Relaxed point defects in HfSn9O20 (C2/m)

Each is one defect in a periodic cell, named by the atoms that it adds and removes. Nearby atoms may have rearranged, and its site needn't be the most stable one. Unless it was free, the lattice is the bulk crystal's, which may come from another functional.

Sn in place of one O atom (Hf3O59Sn28, charge +4), loosely relaxed in r2SCAN:
90
Lattice="0.3005 -6.7503 -7.4562 -6.939 3.3751 -7.4553 7.54 3.3751 -7.457" pbc="T T T"
O 1.698 -0.049 -20.36
O -0.68 -1.237 -19.331
Sn 0.631 0.163 -18.547
O 2.15 1.351 -17.874
O 2.153 -1.255 -17.845
O 0.153 3.347 -17.492
Sn 3.574 0.171 -16.983
O -0.246 0.006 -16.752
Sn -2.251 0.115 -16.457
O 4.95 -1.26 -16.357
O -2.337 -2.035 -16.202
Sn -0.796 3.469 -15.674
O 2.563 0.068 -15.266
O 0.609 -2.067 -14.969
Hf -6.596 -3.37 -14.901
O 0.507 2.043 -14.863
O 0.698 4.682 -14.933
Hf 0.541 -0.034 -14.816
O 5.842 -3.383 -14.507
O -1.545 -0.076 -14.472
Sn -3.367 -2.117 -14.263
Sn 2.036 3.217 -14.294
Sn 1.996 -3.351 -14.14
O -1.772 -3.315 -13.867
O 5.473 0.052 -13.831
O -1.756 3.462 -13.849
O 3.436 -2.064 -13.451
Sn 3.448 -0.043 -13.387
O -3.806 1.331 -13.419
O 3.419 1.998 -13.4
O 1.416 -0.072 -12.97
Sn 4.843 -3.362 -12.714
Sn -2.295 0.265 -12.592
O 1.002 -3.319 -12.35
O 1.246 3.665 -12.331
Sn 2.791 5.454 -12.176
O 6.215 -2.012 -11.95
O -0.778 1.427 -11.997
Sn -0.895 3.494 -11.991
Sn -1.031 -3.366 -11.934
O -1.039 -1.262 -11.935
Sn 6.271 0.023 -11.929
O -3.087 -3.381 -11.456
O 4.255 0.004 -11.506
O -2.925 3.352 -11.539
Sn 0.481 -0.073 -11.17
O 3.789 3.657 -10.989
O 3.884 -3.354 -10.862
O -3.344 0.034 -10.895
Sn 1.844 -3.38 -10.46
Sn -5.379 0.043 -10.463
O 1.892 1.279 -10.467
O -5.399 2.08 -10.451
O 1.882 -1.33 -10.366
Sn 1.819 3.261 -10.304
O -0.174 3.43 -10.06
O -0.187 -3.408 -10.042
Sn -3.948 3.338 -9.78
Sn 3.322 0.01 -9.689
O -0.493 0.076 -9.403
Sn -2.501 0.031 -8.979
O 4.735 1.391 -9.04
O -2.511 2.085 -8.996
Sn 4.725 3.448 -8.962
O -2.462 -2.012 -8.949
O 4.734 -1.248 -8.912
O -4.527 -0.088 -8.605
O 2.681 -3.422 -8.51
O 2.709 3.367 -8.515
Sn -1.106 -3.399 -8.198
Sn -1.072 3.329 -8.227
O 2.379 0.014 -7.87
O -4.881 3.442 -7.93
O 0.274 -2.024 -7.525
Hf 0.347 0.03 -7.498
O 0.347 2.078 -7.5
O 0.331 -4.672 -7.409
O -1.677 -0.016 -7.095
Sn 1.644 -3.225 -6.73
O -3.978 1.178 -6.242
Sn 3.145 0.064 -5.963
O 3.1 2.093 -5.932
O 1.108 -0.014 -5.567
Sn -2.605 -0.133 -5.318
O 0.781 -3.399 -4.906
O -1.316 1.316 -4.536
O -1.247 -1.311 -4.42
Sn 0.145 0.072 -3.74
O 1.614 1.327 -3.046
O -0.791 0.079 -1.901

Sn in place of one O atom (Hf3O59Sn28, charge +6), loosely relaxed in r2SCAN:
90
Lattice="0.3005 -6.7503 -7.4562 -6.939 3.3751 -7.4553 7.54 3.3751 -7.457" pbc="T T T"
O 1.655 0.012 -20.367
O -0.719 -1.224 -19.27
Sn 0.629 0.169 -18.528
O 2.165 -1.247 -17.883
O 2.136 1.353 -17.851
O 0.13 3.331 -17.472
Sn 3.553 0.155 -16.985
O -0.234 0.044 -16.699
O -2.203 -2.067 -16.454
Sn -2.215 0.164 -16.521
O 4.925 -1.266 -16.356
Sn -0.784 3.499 -15.656
O 2.536 0.05 -15.251
O 0.602 -2.07 -15.016
Hf -6.589 -3.334 -14.906
O 0.726 4.71 -14.942
Hf 0.573 -0.052 -14.779
O 0.471 2.03 -14.824
Sn -3.132 -1.994 -14.651
O 5.864 -3.371 -14.504
O -1.729 -0.33 -14.402
Sn 2.028 3.211 -14.282
Sn 2.013 -3.323 -14.17
O -1.78 -3.241 -13.921
O -1.757 3.502 -13.851
O 5.479 0.05 -13.816
O 3.448 -2.061 -13.451
Sn 3.455 -0.039 -13.371
O -3.817 1.299 -13.396
O 3.406 1.994 -13.383
O 1.427 -0.139 -12.938
Sn 4.85 -3.353 -12.724
Sn -2.272 0.374 -12.484
O 0.961 -3.28 -12.404
O 1.264 3.706 -12.354
Sn 2.777 5.532 -12.245
O -0.684 1.448 -12.06
Sn -0.855 3.521 -12.023
Sn -1.071 -3.341 -11.947
O 6.171 -2.017 -11.88
O -1.066 -1.233 -11.895
Sn 6.239 0.023 -11.899
O -2.896 3.231 -11.584
O -3.104 -3.329 -11.484
O 4.236 -0.021 -11.48
Sn 0.501 -0.102 -11.137
O 3.82 3.657 -10.983
O -3.373 0.045 -10.866
O 3.817 -3.33 -10.83
Sn 1.794 -3.41 -10.563
O 1.901 1.259 -10.467
Sn -5.406 0.033 -10.415
O -5.44 2.073 -10.414
Sn 1.872 3.253 -10.354
O 1.87 -1.388 -10.263
O -0.195 -3.44 -10.059
O -0.12 3.385 -10.113
Sn -3.936 3.277 -9.855
Sn 3.318 0.021 -9.666
O -0.511 0.129 -9.402
O -2.478 -2.03 -8.953
O 4.742 1.389 -9.031
O -2.521 2.07 -8.982
Sn 4.731 3.445 -8.967
Sn -2.514 0.004 -8.948
O 4.7 -1.245 -8.826
O -4.534 -0.107 -8.584
O 2.714 3.35 -8.532
Sn -1.004 3.272 -8.312
O 2.834 -3.738 -8.159
Sn -1.134 -3.421 -8.209
O 2.369 0.007 -7.854
O -4.821 3.534 -7.911
O 0.241 -1.989 -7.632
Hf 0.326 0.059 -7.493
O 0.363 2.082 -7.475
O 0.338 -4.627 -7.38
O -1.681 -0.024 -7.082
Sn 1.526 -3.09 -6.672
O -3.975 1.18 -6.249
Sn 3.145 0.08 -5.974
O 3.08 2.106 -5.885
O 1.112 -0.076 -5.564
Sn -2.619 -0.126 -5.308
O 0.764 -3.414 -4.866
O -1.311 1.341 -4.578
O -1.258 -1.311 -4.413
Sn 0.122 0.078 -3.748
O 1.632 1.316 -3.063
O -0.787 0.12 -1.902

Sn in place of one O atom (Hf3O59Sn28, charge +3, atomic moments summing to 0.8 μB), loosely relaxed in r2SCAN:
90
Lattice="0.3005 -6.7503 -7.4562 -6.939 3.3751 -7.4553 7.54 3.3751 -7.457" pbc="T T T"
O 1.42 0.025 -20.437
O -0.737 -1.268 -19.296
Sn 0.622 0.093 -18.546
O 2.315 -1.242 -18.157
O 2.176 1.3 -17.908
O 0.145 3.346 -17.479
Sn 3.581 0.092 -16.968
O -0.212 -0.038 -16.734
Sn -2.224 0.12 -16.5
O 4.963 -1.288 -16.314
O -2.323 -2.041 -16.234
Sn -0.799 3.446 -15.657
O 2.533 -0.006 -15.277
O 0.59 -2.065 -14.921
O 0.513 2.027 -14.885
O 0.679 4.688 -14.947
Hf 0.524 -0.04 -14.762
O 5.831 -3.373 -14.517
O -1.577 -0.097 -14.486
Sn -3.319 -2.058 -14.331
Sn 2.023 -3.342 -14.182
Sn 1.999 3.247 -14.225
O -1.72 -3.301 -13.885
O 5.484 -0.014 -13.814
O -1.761 3.418 -13.839
O 3.437 -2.057 -13.438
Sn 3.456 -0.033 -13.389
O -3.817 1.343 -13.388
O 3.436 1.995 -13.443
O 1.431 -0.024 -12.944
Sn 4.852 -3.358 -12.721
Sn -2.331 0.229 -12.573
Sn -4.272 -3.988 -12.53
O 1.068 -3.336 -12.356
O 1.108 3.465 -12.371
Sn -0.941 -3.35 -11.955
O -0.98 -1.247 -11.981
Sn -0.917 3.461 -11.968
Sn 6.266 0.008 -11.916
O -0.848 1.398 -11.943
O 6.16 -2.028 -11.838
O 4.247 0.046 -11.495
O -2.948 3.352 -11.539
O -2.872 -3.312 -11.273
Sn 0.477 -0.035 -11.139
O 3.876 -3.379 -10.877
O -3.355 -0.011 -10.856
O 3.904 3.428 -10.894
O -5.405 2.053 -10.457
Sn 1.892 3.343 -10.462
Sn 1.858 -3.381 -10.444
O 1.887 -1.32 -10.374
Sn -5.391 0.004 -10.435
O 1.86 1.315 -10.414
O -0.123 3.489 -10.055
O -0.159 -3.366 -10.034
Sn -3.958 3.315 -9.79
Sn 3.303 0.035 -9.682
O -0.522 0.032 -9.373
O 4.713 1.359 -8.954
O -2.503 2.077 -9.006
Sn 4.695 3.415 -8.96
O 4.729 -1.255 -8.932
Sn -2.534 0.011 -8.925
O -2.522 -2.027 -8.831
O -4.561 -0.05 -8.562
O 2.661 3.453 -8.572
O 2.71 -3.429 -8.512
Sn -1.037 3.314 -8.254
Sn -1.105 -3.396 -8.196
O -4.89 3.459 -7.956
O 2.354 -0.016 -7.869
O 0.345 -4.662 -7.469
O 0.265 -2.027 -7.481
Hf 0.318 0.027 -7.466
O 0.361 2.069 -7.488
O -1.708 0.031 -7.047
Sn 1.649 -3.236 -6.714
O -4.075 1.148 -6.055
Sn 3.148 0.063 -5.978
O 3.129 2.094 -5.989
O 1.124 -0.002 -5.56
Sn -2.644 -0.111 -5.246
O 0.775 -3.441 -4.888
O -1.215 -1.325 -4.478
O -1.287 1.327 -4.542
Sn 0.143 0.053 -3.756
O 1.599 1.314 -3.033
O -0.829 0.053 -1.944
Hf 0.018 0.016 -0.07

Sn in place of one O atom (Hf3O59Sn28, charge +5, atomic moments summing to 0.8 μB), loosely relaxed in r2SCAN:
90
Lattice="0.3005 -6.7503 -7.4562 -6.939 3.3751 -7.4553 7.54 3.3751 -7.457" pbc="T T T"
O 1.677 -0.025 -20.369
O -0.706 -1.233 -19.291
Sn 0.634 0.16 -18.544
O 2.165 -1.252 -17.875
O 2.149 1.35 -17.877
O 0.141 3.333 -17.481
Sn 3.557 0.163 -16.974
O -0.225 0.028 -16.724
Sn -2.219 0.141 -16.517
O -2.264 -2.052 -16.34
O 4.925 -1.263 -16.339
Sn -0.791 3.484 -15.664
O 2.532 0.062 -15.255
O 0.605 -2.069 -14.983
Hf -6.589 -3.352 -14.906
O 0.715 4.695 -14.943
Hf 0.54 -0.047 -14.78
O 0.477 2.032 -14.832
O 5.858 -3.38 -14.505
Sn -3.242 -2.007 -14.491
O -1.664 -0.232 -14.454
Sn 2.026 3.21 -14.281
Sn 2.002 -3.338 -14.142
O -1.776 -3.261 -13.9
O 5.476 0.054 -13.821
O -1.757 3.481 -13.85
O 3.449 -2.062 -13.464
Sn 3.451 -0.043 -13.381
O -3.807 1.307 -13.42
O 3.411 1.994 -13.39
O 1.425 -0.111 -12.947
Sn 4.848 -3.356 -12.721
Sn -2.282 0.321 -12.531
O 0.996 -3.295 -12.351
O 1.249 3.678 -12.343
Sn 2.807 5.517 -12.216
O -0.725 1.434 -12.035
Sn -0.873 3.505 -12.006
Sn -1.04 -3.352 -11.943
O 6.197 -2.015 -11.915
O -1.047 -1.245 -11.925
Sn 6.253 0.022 -11.912
O -2.91 3.281 -11.565
O 4.243 -0.011 -11.492
O -3.076 -3.357 -11.448
Sn 0.495 -0.093 -11.146
O 3.81 3.657 -10.984
O 3.851 -3.33 -10.861
O -3.359 0.044 -10.876
Sn 1.826 -3.402 -10.461
O 1.896 1.269 -10.463
Sn -5.395 0.036 -10.438
O -5.422 2.072 -10.427
O 1.874 -1.36 -10.292
Sn 1.849 3.262 -10.334
O -0.146 3.404 -10.083
O -0.193 -3.43 -10.041
Sn -3.941 3.306 -9.823
Sn 3.321 0.017 -9.675
O -0.507 0.101 -9.402
Sn -2.513 0.018 -8.955
O 4.739 1.391 -9.033
O -2.519 2.075 -8.988
Sn 4.724 3.447 -8.961
O -2.478 -2.02 -8.94
O 4.72 -1.248 -8.872
O -4.537 -0.105 -8.591
O 2.705 3.356 -8.522
O 2.746 -3.584 -8.391
Sn -1.039 3.3 -8.267
Sn -1.127 -3.411 -8.201
O 2.375 0.011 -7.859
O -4.852 3.511 -7.941
O 0.25 -2.002 -7.586
Hf 0.336 0.049 -7.496
O 0.348 2.081 -7.471
O 0.339 -4.647 -7.391
O -1.68 -0.022 -7.085
Sn 1.575 -3.145 -6.707
O -3.978 1.174 -6.244
Sn 3.145 0.073 -5.968
O 3.096 2.098 -5.915
O 1.111 -0.057 -5.567
Sn -2.613 -0.134 -5.309
O 0.772 -3.394 -4.888
O -1.309 1.329 -4.566
O -1.254 -1.312 -4.409
Sn 0.134 0.074 -3.745
O 1.631 1.316 -3.075
O -0.791 0.107 -1.903
